Relaxed point defects in ScCd (Pm-3m)

Each is one defect in a periodic cell, named by the atoms that it adds and removes. Nearby atoms may have rearranged, and its site needn't be the most stable one. Unless it was free, the lattice is the bulk crystal's, which may come from another functional.

One Sc vacancy (Cd27Sc26), relaxed in r2SCAN:
53
Lattice="10.566 0 0 0 10.566 0 0 0 10.566" pbc="T T T"
Sc 3.555 0 0
Sc 7.011 0 0
Sc 3.492 3.492 0
Sc 7.074 3.492 0
Sc 0 3.555 0
Sc 0 7.011 0
Sc 3.492 7.074 0
Sc 7.074 7.074 0
Cd 1.668 1.668 1.668
Cd 8.898 1.668 1.668
Cd 5.283 5.283 1.738
Cd 1.668 8.898 1.668
Cd 8.898 8.898 1.668
Cd 5.283 1.776 1.776
Cd 1.776 5.283 1.776
Cd 8.79 5.283 1.776
Cd 5.283 8.79 1.776
Sc 3.492 0 3.492
Sc 7.074 0 3.492
Sc 0 3.492 3.492
Sc 3.511 3.511 3.511
Sc 7.055 3.511 3.511
Sc 0 7.074 3.492
Sc 3.511 7.055 3.511
Sc 7.055 7.055 3.511
Sc 0 0 3.555
Cd 5.283 1.738 5.283
Cd 1.776 1.776 5.283
Cd 8.79 1.776 5.283
Cd 1.738 5.283 5.283
Cd 5.283 5.283 5.283
Cd 8.828 5.283 5.283
Cd 1.776 8.79 5.283
Cd 5.283 8.828 5.283
Cd 8.79 8.79 5.283
Sc 0 0 7.011
Sc 3.492 0 7.074
Sc 7.074 0 7.074
Sc 0 3.492 7.074
Sc 3.511 3.511 7.055
Sc 7.055 3.511 7.055
Sc 0 7.074 7.074
Sc 3.511 7.055 7.055
Sc 7.055 7.055 7.055
Cd 5.283 1.776 8.79
Cd 1.776 5.283 8.79
Cd 5.283 5.283 8.828
Cd 8.79 5.283 8.79
Cd 5.283 8.79 8.79
Cd 1.668 1.668 8.898
Cd 8.898 1.668 8.898
Cd 1.668 8.898 8.898
Cd 8.898 8.898 8.898
